Relaxed surfaces of Bi12ZnO20 (I23)

Miller indices refer to the conventional cell with roughly a = 10.0 Å. A slab's termination, or an adsorbate's site, needn't be the most stable one. Unless it was free, the lattice is the bulk crystal's, which may come from another functional.

A (211) slab (36 Bi, 60 O and 3 Zn atoms, net moment 2.4 μB), relaxed in r2SCAN+rVV10 with the first 36 atoms held:
99
Lattice="8.6711 0 0 0 14.1598 0 0 0 26.5542" pbc="T T F"
O 5.036 7.922 11.149
O 1.811 2.644 11.318
O 1.811 11.515 11.318
Bi 7.81 9.272 11.476
O 7.591 7.08 11.81
Bi 0.795 5.902 12.062
Bi 3.685 3.451 12.212
O 8.067 4.381 12.221
O 7.927 11.667 12.378
O 3.662 9.811 12.477
Bi 0.106 2.273 12.703
O 0.772 8.936 12.707
O 0.908 0 12.844
Zn 2.89 0 12.844
O 6.129 0 12.844
O 5.177 5.429 12.863
Bi 5.741 11.968 12.939
O 6.552 9.573 13.349
O 6.357 2.698 13.43
O 2.286 4.349 13.449
Bi 2.03 10.709 13.383
Bi 4.92 8.339 13.674
O 3.551 1.618 13.779
O 3.551 12.541 13.779
Bi 6.575 4.807 14.259
O 0.577 6.237 14.302
Bi 5.741 1.178 14.695
O 6.357 12.304 14.889
Bi 0.106 13.146 14.884
Bi 2.996 5.821 15.034
Bi 8.632 8.094 14.986
O 2.146 8.73 15.006
O 6.441 7.08 15.063
O 7.927 0.842 15.237
O 4.701 4.435 15.405
O 4.701 9.724 15.405
O 5.836 5.636 6.478
O 7.73 9.623 7.106
O 5.537 4.842 7.338
Bi 4.877 1.508 7.4
Bi 5.865 8.998 7.643
Bi 0.966 10.331 8.189
Bi 6.705 12.541 8.241
O 4.802 13.807 8.229
O 6.707 1.822 8.279
O 0.944 2.842 8.521
O 5.455 10.927 8.535
O 2.051 12.299 8.592
O 3.239 7.07 8.737
Bi 2.598 5.078 8.784
O 6.624 7.444 8.868
O 3.783 2.333 8.99
Zn 8.46 7.186 9.027
O 3.14 9.821 9.241
Bi 7.821 3.322 9.353
O 8.222 11.326 9.397
O 0.629 5.567 9.497
Bi 2.039 1.298 9.637
O 0.729 8.719 9.606
Bi 3.572 11.83 9.904
O 6.481 13.143 10.269
Bi 2.898 8.215 10.523
O 3.388 5.09 10.711
O 7.977 1.743 10.829
Bi 5.866 6.103 10.808
Bi 5.634 0.817 10.859
O 3.568 0.089 11.047
Bi 0.191 12.867 10.969
Bi 2.119 2.2 15.447
O 1.833 0.097 15.772
Bi 3.687 13.037 15.948
Bi 6.536 10.473 16.364
O 2.189 11.64 16.466
O 6.63 2.659 16.675
O 2.278 4.891 16.783
Bi 3.081 9.207 16.843
O 3.568 1.839 16.924
O 3.837 7.101 16.946
Zn 5.835 7.096 16.916
O 0.129 7.1 16.959
O 8.191 12.83 17.126
Bi 8.596 4.898 17.171
Bi 5.076 3.787 17.434
Bi 7.886 0.908 17.564
O 0.893 2.382 17.553
O 5.151 11.617 17.559
O 6.46 5.419 17.74
O 6.406 8.726 17.769
O 0.236 10.033 17.786
Bi 1.086 11.972 18.272
O 6.026 0.439 18.568
O 3.306 13.542 18.581
Bi 2.707 6.11 18.703
Bi 8.398 8.226 18.73
Bi 2.432 1.419 18.807
O 1.984 8.027 18.827
O 0.732 0.174 19.023
O 0.711 5.378 19.025
Bi 5.167 12.855 19.219

A (211) slab (36 Bi, 60 O and 3 Zn atoms, net moment 0.9 μB), relaxed in r2SCAN+rVV10 with the first 37 atoms held:
99
Lattice="8.6711 0 0 0 14.1598 0 0 0 27.309" pbc="T T F"
O 0.577 6.237 11.318
Bi 5.741 1.178 11.71
O 6.357 12.304 11.904
Bi 0.106 13.146 11.899
Bi 2.996 5.821 12.05
Bi 8.632 8.094 12.001
O 2.146 8.73 12.021
O 6.441 7.08 12.078
O 7.927 0.842 12.252
O 4.701 4.435 12.42
O 4.701 9.724 12.42
Bi 2.03 2.192 12.579
O 1.811 0 12.913
Bi 3.685 12.982 13.164
Bi 6.575 10.531 13.315
O 2.286 11.461 13.323
O 2.146 4.587 13.481
O 6.552 2.731 13.579
O 3.662 1.856 13.81
Bi 2.996 9.353 13.806
O 0.348 7.08 13.947
O 3.799 7.08 13.947
Zn 5.781 7.08 13.947
Bi 8.632 4.888 14.042
O 8.067 12.509 13.966
O 0.772 2.493 14.452
Bi 4.92 3.629 14.486
O 0.577 9.778 14.532
O 5.177 11.429 14.552
Bi 7.81 1.259 14.777
O 6.441 5.461 14.882
O 6.441 8.698 14.882
Bi 0.795 11.887 15.362
O 3.467 13.317 15.405
Bi 8.632 8.258 15.798
O 0.577 5.224 15.991
Bi 2.996 6.066 15.986
O 6.753 13.315 7.179
O 8.191 6.955 7.613
O 7.385 2.179 7.733
Bi 0.361 12.925 7.845
Bi 5.981 0.743 8.05
O 3.986 0.914 8.034
Bi 6.379 5.759 7.956
O 1.658 3.012 8.207
Bi 7.641 9.009 8.379
O 5.925 7.745 8.632
O 2.317 12.296 8.574
Bi 0.952 6.183 9.144
Bi 3.526 3.186 9.222
O 7.931 4.852 9.201
O 0.797 0.291 9.262
O 8.14 11.704 9.283
Bi 0.084 2.418 9.395
O 4.059 10.007 9.522
Zn 2.888 14.052 9.516
O 0.433 8.308 9.702
O 5.26 5.406 9.787
O 6.295 0 9.929
Bi 5.967 11.788 9.883
Bi 2.356 10.933 10.235
O 6.661 9.626 10.349
O 6.111 2.722 10.396
O 3.33 1.531 10.601
O 2.339 4.292 10.594
Bi 4.953 8.347 10.639
O 3.499 12.638 10.868
Bi 6.542 4.731 11.286
O 0.76 0.039 15.979
Bi 2.834 1.062 16.019
Bi 5.797 13.004 16.049
O 5.101 1.573 16.151
O 2.136 7.955 16.52
O 7.499 11.445 16.473
O 7.633 2.63 16.553
Bi 5.013 9.294 16.564
Bi 6.62 5.903 17.076
O 4.641 7.172 17.051
O 5.085 4.464 17.396
Bi 0.643 3.659 17.586
O 4.95 11.828 17.607
O 6.917 14.114 17.799
Bi 6.124 1.945 17.919
Zn 0.184 14.057 17.86
O 6.489 9.146 17.973
O 0.457 9.416 18.027
O 3.314 0.109 18.085
O 1.08 12.242 18.075
O 2.376 5.51 18.182
O 7.75 4.597 18.508
O 3.312 10.008 18.489
Bi 7.638 10.845 18.472
Bi 3.095 12.14 18.512
Bi 2.096 8.338 18.621
O 0.786 1.311 19.016
O 3.456 2.785 19.014
Bi 4.007 4.735 19.182
Bi 2.594 0.985 19.931
O 3.026 12.825 20.37

A (301) slab (48 Bi, 80 O and 4 Zn atoms), relaxed in r2SCAN+rVV10 with the first 48 atoms held:
132
Lattice="10.0125 0 0 5.0062 15.8311 0 0 0 27.0574" pbc="T T F"
Bi 4.949 0.533 11.23
O 6.151 14.112 11.222
O 8.677 10.267 11.299
O 9.867 3.634 11.599
Bi 10.07 5.696 11.572
O 7.533 7.355 11.583
O 2.48 7.631 11.675
Zn 5.006 12.665 11.946
O 7.486 1.868 12.216
O 2.527 2.143 12.308
Bi 5.063 3.803 12.319
O 4.861 5.865 12.292
O 8.677 15.063 12.592
O 1.87 5.15 12.746
Bi 9.955 8.966 12.662
O 6.151 11.217 12.669
O 11.348 14.971 12.868
Bi 13.295 15.678 12.89
Bi 6.73 15.642 12.998
O 5.152 8.398 13.137
O 13.149 10.3 13.128
O 13.874 13.389 13.393
Bi 3.157 6.823 13.459
Bi 6.855 6.932 13.495
Bi 11.862 12.066 13.562
Bi 8.163 12.174 13.599
O 8.868 5.609 13.664
O 8.143 8.698 13.929
O 10.158 10.599 13.92
Bi 1.723 3.355 14.059
Bi 8.289 3.319 14.168
O 6.342 4.026 14.19
O 6.876 13.848 14.311
O 11.157 7.78 14.388
Bi 4.949 10.032 14.396
O 3.671 3.934 14.466
O 2.527 1.023 14.75
Bi 10.07 15.195 14.738
O 7.486 1.299 14.841
O 9.867 13.133 14.765
Zn 10.012 6.332 15.112
O 7.486 11.366 15.382
O 12.539 11.642 15.474
Bi 5.063 13.301 15.486
O 4.861 15.363 15.459
Bi 4.949 2.633 15.828
O 11.157 4.885 15.836
O 3.671 8.731 15.758
O 4.301 2.221 7.334
Bi 5.812 8.168 7.306
Bi 12.305 8.189 7.309
O 5.827 10.176 7.411
Bi 2.692 1.082 7.741
O 2.634 5.939 7.696
Bi 10.534 5.328 7.905
Bi 6.532 0.161 8.045
O 10.484 7.428 8.079
O 6.743 13.71 8.28
O 8.416 0.963 8.41
O 1.415 2.638 8.419
Bi 5.226 12.028 8.352
O 12.672 14.085 8.388
O 4.123 8.011 8.512
O 12.075 9.715 8.739
Zn 4.979 3.241 8.782
O 5.496 5.22 8.806
O 6.984 7.902 9.01
O 10.141 12.241 9.092
Bi 10.004 10.21 9.325
O 8.761 5.35 9.362
Bi 14.715 15.364 9.403
O 6.087 1.807 9.53
Bi 3.441 5.936 9.73
O 6.838 11.507 9.708
O 10.425 14.967 9.742
O 2.995 0.876 9.848
O 11.365 4.97 9.849
Bi 6.994 6.068 9.983
Bi 7.86 13.419 9.99
Bi 11.872 13.24 10.127
O 3.643 3.726 10.201
Bi 8.17 2.579 10.341
O 4.065 11.959 10.283
Bi 1.711 2.691 10.489
O 10.173 1.233 10.696
O 13.187 15.107 10.812
Bi 3.182 9.628 10.944
Bi 6.662 9.824 11.069
O 11.235 10.365 11.13
O 6.926 4.419 11.248
O 11.932 14.578 15.81
O 6.229 8.633 15.928
Bi 11.668 9.173 15.988
Bi 8.188 9.369 16.113
O 8.181 3.89 16.245
O 10.173 1.933 16.362
Bi 1.711 0.475 16.568
Bi 8.17 0.588 16.717
O 9.071 7.038 16.774
Bi 6.866 5.758 16.93
O 8.649 15.271 16.856
Bi 2.853 5.578 17.068
Bi 12 12.929 17.074
O 2.995 2.29 17.209
O 6.359 14.027 17.208
O 5.418 4.031 17.315
O 11.844 7.49 17.349
Bi 8.447 13.061 17.327
O 6.087 1.359 17.527
Bi 9.708 3.633 17.654
Bi 4.998 8.788 17.732
O 13.767 13.648 17.695
O 5.135 6.757 17.965
O 11.99 11.096 18.048
O 7.069 9.282 18.318
O 10.502 13.778 18.251
Zn 9.985 15.756 18.276
O 9.129 10.986 18.545
O 1.415 0.528 18.638
O 8.416 2.203 18.647
O 7.666 4.912 18.67
Bi 10.232 6.969 18.706
O 1.736 5.287 18.778
Bi 6.532 3.005 19.012
O 5.477 11.569 18.979
Bi 5.527 13.669 19.152
Bi 2.692 2.085 19.316
O 7.64 13.058 19.361
O 10.833 8.821 19.646
O 4.301 0.945 19.723
Bi 7.299 10.808 19.748
Bi 10.818 10.829 19.751

A (110) slab (24 Bi, 40 O and 2 Zn atoms), relaxed in r2SCAN+rVV10 with the first 28 atoms held:
66
Lattice="8.6711 0 0 -2.8904 8.1752 0 0 0 28.7975" pbc="T T F"
O 6.357 1.458 11.701
Bi 0.106 6.127 11.873
Bi 3.685 7.392 12.037
Bi 0.106 2.19 12.118
O 2.286 0.019 12.509
O 3.551 5.022 12.477
O 6.357 6.132 12.715
Bi 3.685 1.415 13.132
Bi 5.741 4.182 13.051
O -0.745 3.621 13.352
O 1.811 2.561 13.503
O 8.067 0.605 13.59
O 2.286 7.551 13.557
Bi 2.03 4.626 14.31
Bi -2.096 7.543 14.488
O 3.467 0.585 15.24
O 3.662 3.72 15.208
O 4.701 6.648 15.294
O 6.552 4.593 15.446
Bi -0.861 2.719 15.747
Bi 2.996 8.034 15.666
O 0.772 3.95 16.083
O 0.661 0.934 16.32
O 2.146 6.25 16.288
Bi 4.92 4.917 16.68
Bi 2.851 1.851 16.761
Bi -0.04 6.229 16.925
O 5.036 2.392 17.096
Bi 8.07 0.823 7.544
O 1.363 1.954 7.837
O 6.808 4.369 8.039
O -2.396 7.407 8.264
O 3.815 0.4 8.385
Bi 0.33 3.853 8.528
Bi 2.097 6.861 8.743
O 6.521 0.051 8.868
O -0.741 2.158 9.233
Bi 6.022 5.628 9.372
O 3.968 5.411 9.481
Bi 2.188 0.812 9.55
Bi 5.663 2.131 9.822
O -0.776 6.392 9.987
O 1.071 4.167 10.506
O 3.471 2.273 10.716
O 6.208 4.11 10.841
Zn 3.035 4.169 10.833
O 1.768 7.19 10.8
Zn 0.028 0.163 17.965
O -1.085 3.136 17.957
O 0.409 8.151 17.997
O 3.876 8.118 18.081
O -2.209 6.486 18.292
O 0.504 5.486 18.811
Bi 5.902 1.961 18.976
Bi 2.926 6.421 19.247
O 0.889 1.457 19.317
Bi 0.408 3.466 19.426
O 5.171 4.109 19.564
O 3.655 2.078 19.929
Bi 2.879 0.177 20.055
Bi 6.413 5.683 20.27
O 1.996 7.818 20.412
O 2.001 4.298 20.533
O -1.041 3.787 20.758
O 4.278 6.024 20.96
Bi 3.866 3.795 21.253

A (100) slab (36 Bi, 60 O and 3 Zn atoms), relaxed in r2SCAN+rVV10 with the first 43 atoms held:
99
Lattice="10.0125 0 0 0 10.0125 0 0 0 29.2878" pbc="T T F"
O 8.868 1.144 12.045
O 1.144 8.868 12.045
O 2.527 4.861 12.236
O 7.486 5.152 12.236
Bi 3.157 0.057 12.624
Bi 6.855 9.955 12.624
Bi 5.063 3.283 12.75
Bi 4.949 6.73 12.75
O 1.87 1.87 12.771
O 8.143 8.143 12.771
O 4.861 1.335 13.428
O 9.867 3.671 13.38
O 0.145 6.342 13.38
O 5.152 8.677 13.428
O 6.876 3.136 14.037
O 3.136 6.876 14.037
Bi 0.057 1.723 14.058
Bi 9.955 8.289 14.058
Bi 8.163 4.949 14.184
Bi 1.849 5.063 14.184
O 7.533 0.145 14.572
O 2.48 9.867 14.572
O 3.862 3.862 14.763
O 6.151 6.151 14.763
Bi 6.73 1.849 15.85
O 1.335 2.527 15.762
O 8.677 7.486 15.762
Bi 3.283 8.163 15.85
Zn 5.006 5.006 15.907
Bi 3.283 1.849 15.964
Bi 6.73 8.163 15.964
O 8.677 2.527 16.052
O 1.335 7.486 16.052
O 6.151 3.862 17.052
O 3.862 6.151 17.052
O 2.48 0.145 17.242
O 7.533 9.867 17.242
Bi 1.849 4.949 17.631
Bi 8.163 5.063 17.631
Bi 9.955 1.723 17.756
O 3.136 3.136 17.777
O 6.876 6.876 17.777
Bi 0.057 8.289 17.756
O 8.573 0.026 7.199
O 1.439 9.986 7.199
Bi 1.97 4.737 7.577
Bi 8.043 5.275 7.577
Bi 10.007 1.656 7.863
O 0.079 3.825 7.915
O 9.933 6.188 7.915
Bi 0.005 8.356 7.863
O 2.876 2.864 7.959
O 7.136 7.149 7.959
O 5.254 1.296 8.267
O 4.759 8.716 8.267
Bi 6.98 0.024 8.744
Bi 3.033 9.988 8.744
O 8.157 1.908 8.991
O 1.856 8.105 8.991
Bi 4.768 3.12 9.074
Bi 5.245 6.893 9.074
O 7.534 4.886 9.524
O 2.479 5.127 9.524
O 0.915 1.195 9.693
O 9.098 8.818 9.693
O 3.641 2.428 10.742
O 6.372 7.585 10.742
Bi 8.239 3.117 10.848
Bi 1.774 6.896 10.848
Zn 0 0 10.978
O 6.285 2.487 10.99
Bi 1.705 3.212 11.018
Bi 8.308 6.8 11.018
O 3.728 7.525 10.99
O 5.112 1.224 18.429
O 4.9 8.789 18.429
O 0.376 3.515 18.751
O 9.637 6.497 18.751
O 8.02 1.885 18.99
Bi 4.891 3.255 18.965
Bi 5.121 6.758 18.965
O 1.993 8.128 18.99
Bi 3.208 0.15 19.189
Bi 6.805 9.862 19.189
O 1.256 0.971 19.71
O 2.458 5.007 19.651
O 7.554 5.005 19.651
O 8.756 9.041 19.71
O 3.491 2.09 20.288
O 6.522 7.923 20.288
Bi 1.576 3.028 20.592
Bi 8.436 6.985 20.592
Zn 0 0 20.964
O 6.562 0.809 20.975
Bi 7.766 2.569 20.966
Bi 2.246 7.443 20.966
O 3.451 9.203 20.975
O 9.556 1.761 21.577
O 0.456 8.252 21.577

A (100) slab (36 Bi, 60 O and 3 Zn atoms, net moment 0.9 μB), relaxed in r2SCAN+rVV10 with the first 43 atoms held:
99
Lattice="10.0125 0 0 0 10.0125 0 0 0 29.4787" pbc="T T F"
O 8.868 1.144 12.236
O 1.144 8.868 12.236
O 2.527 4.861 12.427
O 7.486 5.152 12.427
Bi 3.157 0.057 12.815
Bi 6.855 9.955 12.815
Bi 5.063 3.283 12.941
Bi 4.949 6.73 12.941
O 1.87 1.87 12.962
O 8.143 8.143 12.962
O 4.861 1.335 13.619
O 9.867 3.671 13.571
O 0.145 6.342 13.571
O 5.152 8.677 13.619
Bi 0.057 1.723 14.249
O 6.876 3.136 14.228
O 3.136 6.876 14.228
Bi 9.955 8.289 14.249
Bi 8.163 4.949 14.375
Bi 1.849 5.063 14.375
O 7.533 0.145 14.763
O 2.48 9.867 14.763
O 3.862 3.862 14.954
O 6.151 6.151 14.954
Bi 6.73 1.849 16.041
O 1.335 2.527 15.953
O 8.677 7.486 15.953
Bi 3.283 8.163 16.041
Zn 5.006 5.006 16.098
Bi 3.283 1.849 16.155
O 8.677 2.527 16.243
O 1.335 7.486 16.243
Bi 6.73 8.163 16.155
O 6.151 3.862 17.242
O 3.862 6.151 17.242
O 2.48 0.145 17.433
O 7.533 9.867 17.433
Bi 1.849 4.949 17.821
Bi 8.163 5.063 17.821
Bi 9.955 1.723 17.947
Bi 0.057 8.289 17.947
O 3.136 3.136 17.968
O 6.876 6.876 17.968
O 1.159 9.725 7.119
O 8.337 9.963 7.531
Bi 1.936 4.962 7.747
Bi 7.99 5.366 7.749
O 9.739 6.664 7.705
Bi 9.793 1.929 7.799
O 9.964 4.093 8.05
O 2.787 3.043 8.06
O 5.301 1.559 8.16
O 4.405 5.676 8.213
O 7.064 7.267 8.248
Bi 9.786 8.615 8.223
Bi 2.686 0.163 8.621
O 4.708 8.997 8.677
O 8.085 2.185 9.024
Bi 6.756 0.382 9.09
Bi 4.658 3.285 9.173
Bi 5.245 7.157 9.262
O 1.677 8.308 9.269
O 0.781 1.102 9.57
O 7.537 5.005 9.735
O 2.01 5.141 9.783
O 8.944 8.853 10.068
O 3.541 2.412 10.828
Bi 8.205 3.208 11.016
O 3.8 7.323 10.972
O 6.358 7.508 11.013
Bi 1.755 6.922 11.066
Zn 0.031 0.062 11.172
O 6.304 2.44 11.16
Bi 1.657 3.24 11.224
Bi 8.335 6.794 11.229
O 4.932 8.708 18.519
O 5.09 1.324 18.56
O 0.348 3.593 18.9
O 9.602 6.461 18.905
O 8.075 1.991 19.088
Bi 4.901 3.253 19.311
Bi 6.787 0.001 19.389
Bi 5.127 6.791 19.387
O 1.739 8.14 19.383
Bi 3.326 9.949 19.383
O 2.454 5.093 19.813
O 7.623 4.872 19.879
O 8.918 8.968 19.979
O 0.8 1.35 20.2
O 3.415 2.414 20.637
O 6.638 7.658 20.644
Bi 1.59 3.27 20.836
Bi 8.088 3.07 20.868
Bi 8.574 7.041 20.851
O 3.901 7.97 20.949
O 6.148 2.571 21.035
Zn 0.42 9.761 20.982
Bi 2.101 7.041 21.243
O 0.687 8.367 22.119

A (332) slab (60 Bi, 100 O and 5 Zn atoms, net moment 3.2 μB), relaxed in r2SCAN+rVV10 with the first 66 atoms held:
165
Lattice="14.1598 0 0 0 16.6038 0 0 0 25.9769" pbc="T T F"
O 8.936 2.515 11.032
Zn 7.08 15.094 10.959
O 0 2.674 11.142
O 5.429 10.983 11.073
Bi 5.902 1.883 11.167
O 7.922 9.27 11.233
Bi 1.178 12.885 11.31
O 5.461 16.13 11.447
O 8.698 16.13 11.447
O 0 5.838 11.499
Bi 11.968 11.156 11.615
O 4.587 6.455 11.731
Bi 2.192 5.547 11.773
O 2.731 14.867 11.783
O 11.461 6.325 11.896
O 12.304 13.183 11.883
O 7.08 13.369 11.935
Bi 10.531 14.61 11.852
O 8.73 5.018 11.985
Bi 1.014 9.146 11.971
O 0 11.13 12.014
Bi 6.066 9.071 12.131
O 2.698 11.746 12.137
Bi 10.709 3.399 12.153
Bi 4.807 12.601 12.207
O 2.644 1.327 12.297
O 11.515 1.327 12.297
O 9.573 11.701 12.343
O 4.349 3.51 12.394
Bi 9.353 6.923 12.511
O 13.317 8.58 12.697
Bi 5.821 5.194 12.817
Bi 1.259 16.265 12.814
Zn 0 3.019 13.094
O 1.856 7.043 13.166
O 12.509 15.511 13.208
Bi 12.982 6.412 13.301
O 7.08 7.202 13.277
Bi 8.258 0.809 13.444
O 0.842 13.798 13.368
O 1.618 4.054 13.582
O 12.541 4.054 13.582
O 7.08 10.366 13.634
Bi 4.888 15.684 13.75
O 9.811 2.791 13.918
Bi 9.272 10.075 13.908
O 11.667 10.983 13.865
O 5.224 1.107 14.018
Bi 3.451 2.535 13.987
O 4.381 10.853 14.031
O 0 1.294 14.07
O 1.651 9.547 14.119
Bi 8.094 13.675 14.105
O 7.08 15.658 14.149
Bi 11.887 0.525 14.342
Bi 3.629 7.928 14.287
Bi 13.146 13.599 14.266
O 9.778 16.274 14.272
O 4.435 5.856 14.431
O 9.724 5.856 14.431
O 11.429 8.038 14.529
O 2.493 16.229 14.478
Bi 2.273 11.451 14.646
O 6.237 13.108 14.831
Bi 8.339 4.189 14.948
Bi 12.901 9.722 14.951
O 0.076 14.051 7.09
O 4.301 13.904 7.279
Bi 2.102 13.055 7.356
O 10.967 13.489 7.604
Bi 0.86 16.132 7.608
Bi 10.911 10.744 7.793
O 7.723 12.53 7.808
O 11.574 8.782 7.919
O 2.871 8.93 7.912
O 5.003 11.135 8.105
Bi 8.979 14.226 8.193
Bi 1.411 7.536 8.38
Bi 5.711 13.041 8.393
O 13.127 16.18 8.392
Bi 12.655 13.959 8.721
O 1.97 14.665 8.735
O 13.069 6.372 8.855
Zn 0.115 10.666 8.945
O 12.575 11.466 8.936
O 1.657 11.755 8.96
O 6.818 14.682 9.082
Bi 8.282 8.44 9.293
O 1.409 4.074 9.408
O 1.467 0.61 9.516
O 7.037 1.376 9.472
O 0.236 8.892 9.524
Bi 3.756 10.119 9.468
O 9.744 10.398 9.493
O 11.306 1.948 9.62
Bi 4.911 6.554 9.626
Bi 9.122 0.914 9.737
Bi 11.987 7.904 9.795
O 5.295 8.586 9.782
O 4.084 2.001 9.892
Bi 13.454 4.546 9.913
O 7.123 6.603 9.931
Bi 8.133 4.622 9.979
O 9.81 7.215 9.963
Bi 3.764 15.524 10.043
O 2.529 7.043 10.082
O 4.466 13.421 10.119
O 9.491 13.485 10.119
O 11.284 15.573 10.188
Bi 12.667 0.669 10.438
Bi 2.104 2.306 10.41
O 6.252 4.129 10.644
Bi 8.24 11.752 10.729
O 14.117 11.575 15.133
Zn 7.068 7.524 15.22
O 5.519 3.367 15.338
O 8.997 11.655 15.302
Bi 1.254 5.079 15.547
Bi 5.832 10.981 15.5
O 7.858 1.441 15.572
Bi 11.818 3.603 15.689
O 8.605 8.671 15.797
O 0.025 14.772 15.773
O 7.073 5.705 15.93
O 5.423 8.406 15.861
O 4.916 15.635 16.041
O 2.681 7.364 16.088
Bi 0.788 1.406 16.185
Bi 10.325 7.116 16.177
Bi 5.887 1.161 16.3
O 14.122 3.493 16.321
O 2.898 4.088 16.251
Bi 4.902 5.038 16.346
O 12.281 5.6 16.279
O 8.471 14.286 16.279
Bi 2.196 14.676 16.265
O 9.764 4.11 16.446
O 2.737 10.282 16.518
O 11.481 10.394 16.468
Bi 10.71 12.567 16.621
O 11.23 14.963 16.573
Bi 9.162 16.276 16.595
O 13.085 0.676 16.747
O 4.432 12.528 16.682
Bi 6.238 14.24 16.944
Zn 0.09 11.829 17.114
Bi 1.597 8.631 17.345
O 14.112 9.841 17.32
O 7.127 16.253 17.439
O 1.661 12.826 17.496
O 12.689 12.862 17.501
O 1.458 16.092 17.543
Bi 13.144 15.219 17.583
O 0.702 6.735 17.696
O 12.14 7.901 17.69
Bi 8.21 9.766 17.692
Bi 5.114 8.215 18.009
O 5.255 10.27 18.112
Bi 12.964 6.137 18.214
Bi 3.417 11.471 18.198
O 10.068 11.677 18.342
O 7.142 8.107 18.358
O 9.839 8.846 18.532
Bi 11.597 9.94 18.54
O 2.654 9.05 18.958
